Relaxed surfaces of CuAl2Rh3 (P-3m1)

Miller indices refer to the conventional cell with roughly a = 4.2 Å, c = 5.1 Å. A slab's termination, or an adsorbate's site, needn't be the most stable one. Unless it was free, the lattice is the bulk crystal's, which may come from another functional.

A (10-12) slab (10 Al, 5 Cu and 15 Rh atoms), relaxed in r2SCAN:
30
Lattice="4.184 0 0 0 8.8884 0 0 0 22.817" pbc="T T F"
Rh 0 1.474 7.246
Cu 2.092 5.953 7.166
Al 2.092 8.849 7.198
Al 2.092 3.041 7.273
Rh 0 4.497 7.274
Rh 0 7.416 7.311
Al 0 0.045 9.333
Rh 2.092 1.48 9.29
Cu 0 2.987 9.295
Al 0 5.918 9.299
Rh 2.092 7.42 9.327
Rh 2.092 4.497 9.358
Cu 2.092 0.025 11.409
Rh 0 1.521 11.424
Al 2.092 2.957 11.353
Rh 0 4.47 11.409
Rh 0 7.418 11.393
Al 2.092 5.982 11.464
Al 0 0.006 13.484
Rh 2.092 1.519 13.49
Al 0 3.021 13.518
Rh 2.092 4.443 13.459
Cu 0 5.952 13.522
Rh 2.092 7.459 13.527
Rh 0 1.523 15.506
Rh 0 4.442 15.543
Al 2.092 5.898 15.544
Al 2.092 0.09 15.619
Rh 0 7.466 15.571
Cu 2.092 2.986 15.651

A (11-20) slab (10 Al, 5 Cu and 15 Rh atoms), relaxed in r2SCAN:
30
Lattice="5.1463 0 0 0 7.247 0 0 0 22.7081" pbc="T T F"
Cu 0 0 7.097
Rh 0.967 2.415 7.219
Al 3.54 2.396 7.198
Rh 4.179 4.832 7.219
Al 1.607 4.851 7.198
Rh 2.573 0 7.259
Cu 0 3.623 9.241
Al 1.684 1.211 9.269
Rh 4.288 1.199 9.272
Rh 2.573 3.623 9.28
Rh 0.859 6.047 9.272
Al 3.463 6.036 9.269
Cu 0 0 11.354
Rh 2.573 0 11.354
Rh 0.893 2.419 11.354
Al 3.491 2.412 11.354
Al 1.655 4.835 11.354
Rh 4.254 4.828 11.354
Al 1.684 1.211 13.439
Rh 4.288 1.199 13.436
Rh 2.573 3.623 13.428
Rh 0.859 6.047 13.436
Al 3.463 6.036 13.439
Cu 0 3.623 13.467
Rh 2.573 0 15.449
Rh 0.967 2.415 15.489
Al 3.54 2.396 15.511
Rh 4.179 4.832 15.489
Al 1.607 4.851 15.511
Cu 0 0 15.611

A (10-10) slab (16 Al, 8 Cu and 24 Rh atoms), relaxed in r2SCAN:
48
Lattice="5.1463 0 0 0 8.3681 0 0 0 28.8339" pbc="T T F"
Cu 0.111 0 7.222
Rh 2.634 0 7.392
Rh 4.25 2.028 8.416
Al 1.644 2.063 8.418
Al 1.644 6.305 8.418
Rh 4.25 6.34 8.416
Rh 0.897 4.184 9.491
Al 3.485 4.184 9.485
Rh 0.89 0 9.674
Al 3.492 0 9.677
Rh 2.574 2.12 10.802
Cu 5.146 2.127 10.792
Rh 2.574 6.248 10.802
Cu 5.146 6.241 10.792
Al 1.701 0 12.027
Rh 4.287 0 12.034
Al 1.605 4.184 11.96
Rh 4.2 4.184 11.979
Rh 0.886 2.089 13.207
Al 3.48 2.093 13.215
Rh 0.886 6.279 13.207
Al 3.48 6.275 13.215
Cu 0.022 0 14.449
Rh 2.591 0 14.428
Rh 2.556 4.184 14.406
Cu 5.125 4.184 14.385
Al 1.667 2.091 15.618
Rh 4.26 2.095 15.627
Al 1.667 6.277 15.618
Rh 4.26 6.273 15.627
Rh 0.859 4.184 16.8
Al 3.445 4.184 16.807
Rh 0.947 0 16.855
Al 3.542 0 16.873
Cu 0.001 2.057 18.042
Rh 2.573 2.064 18.032
Cu 0.001 6.311 18.042
Rh 2.573 6.304 18.032
Al 1.654 4.184 19.157
Rh 4.256 4.184 19.16
Al 1.662 0 19.348
Rh 4.249 0 19.343
Al 3.503 2.121 20.416
Rh 0.897 2.156 20.418
Rh 0.897 6.212 20.418
Al 3.503 6.247 20.416
Rh 2.513 4.184 21.442
Cu 5.035 4.184 21.611

A (0001) slab (6 Al, 3 Cu and 9 Rh atoms), relaxed in r2SCAN with the first 8 atoms held:
18
Lattice="4.184 0 0 -2.092 3.6235 0 0 0 28.8867" pbc="T T F"
Rh 0 2.416 11.424
Cu 0 0 12.316
Rh 2.092 1.208 13.209
Al 0 2.416 13.98
Rh 0 0 14.89
Al 2.092 1.208 15.799
Rh 0 2.416 16.57
Cu 0 0 17.463
Cu 0 0 7.242
Rh 2.092 1.208 8.14
Al 0 2.416 8.801
Rh 0 0 9.76
Al 2.092 1.208 10.661
Rh 2.092 1.208 18.346
Al 0 2.416 19.137
Rh 0 0 20.033
Al 2.092 1.208 20.93
Rh 0 2.416 21.601

A (10-13) slab (28 Al, 14 Cu and 42 Rh atoms), relaxed in r2SCAN:
84
Lattice="8.3681 0 0 2.092 12.0271 0 0 0 25.1933" pbc="T T F"
Cu 8.37 0.065 7.26
Rh 2.059 1.531 7.568
Rh 6.31 1.525 7.57
Al 4.186 2.9 7.71
Al 8.368 2.916 7.713
Rh 2.102 4.386 7.997
Rh 6.269 4.381 7.997
Al 4.185 5.905 8.279
Al 8.369 5.897 8.283
Rh 2.092 7.331 8.533
Rh 6.279 7.33 8.537
Cu 4.182 8.77 8.659
Cu 8.373 8.772 8.659
Rh 2.093 10.226 9.033
Rh 6.278 10.188 9.066
Al 4.201 11.626 9.147
Al 8.353 11.625 9.152
Rh 4.185 1.08 9.485
Rh 8.367 1.09 9.552
Al 2.1 2.587 9.804
Al 6.27 2.584 9.805
Rh 4.185 4.027 10.014
Rh 8.369 4.019 10.016
Cu 2.092 5.497 10.27
Cu 6.277 5.494 10.271
Rh 4.185 6.965 10.588
Rh 8.368 6.961 10.586
Al 2.092 8.376 10.766
Al 6.277 8.377 10.77
Rh 8.374 9.85 11.041
Rh 4.179 9.854 11.038
Al 6.279 11.331 11.334
Al 2.091 11.322 11.352
Rh 2.093 0.716 11.523
Rh 6.277 0.716 11.536
Cu 4.183 2.196 11.814
Cu 8.369 2.202 11.838
Rh 2.094 3.679 12.104
Rh 6.273 3.672 12.108
Al 4.184 5.101 12.296
Al 8.367 5.099 12.296
Rh 2.092 6.578 12.597
Rh 6.276 6.578 12.597
Al 4.185 8.057 12.897
Al 8.368 8.056 12.897
Rh 2.09 9.477 13.089
Rh 6.279 9.484 13.085
Cu 4.183 10.954 13.355
Cu 8.369 10.96 13.379
Rh 4.183 0.413 13.658
Rh 8.367 0.413 13.671
Al 2.093 1.834 13.841
Al 6.273 1.825 13.859
Rh 4.178 3.306 14.152
Rh 8.373 3.302 14.155
Al 2.092 4.781 14.428
Al 6.275 4.779 14.423
Rh 4.185 6.195 14.607
Rh 8.367 6.191 14.605
Cu 2.092 7.66 14.924
Cu 6.275 7.663 14.923
Rh 4.183 9.138 15.178
Rh 8.367 9.13 15.179
Al 2.084 10.57 15.39
Al 6.283 10.572 15.388
Rh 2.093 0.039 15.641
Rh 6.275 0.05 15.709
Al 4.199 1.531 16.041
Al 8.351 1.53 16.047
Rh 6.274 2.968 16.127
Rh 2.091 2.93 16.16
Cu 4.179 4.385 16.534
Cu 8.37 4.386 16.534
Rh 2.092 5.825 16.661
Rh 6.274 5.826 16.657
Al 4.183 7.259 16.91
Al 8.367 7.251 16.914
Rh 2.082 8.771 17.196
Rh 6.283 8.775 17.196
Al 4.184 10.24 17.48
Al 8.366 10.257 17.484
Rh 2.125 11.626 17.625
Rh 6.242 11.631 17.623
Cu 2.09 1.065 17.933
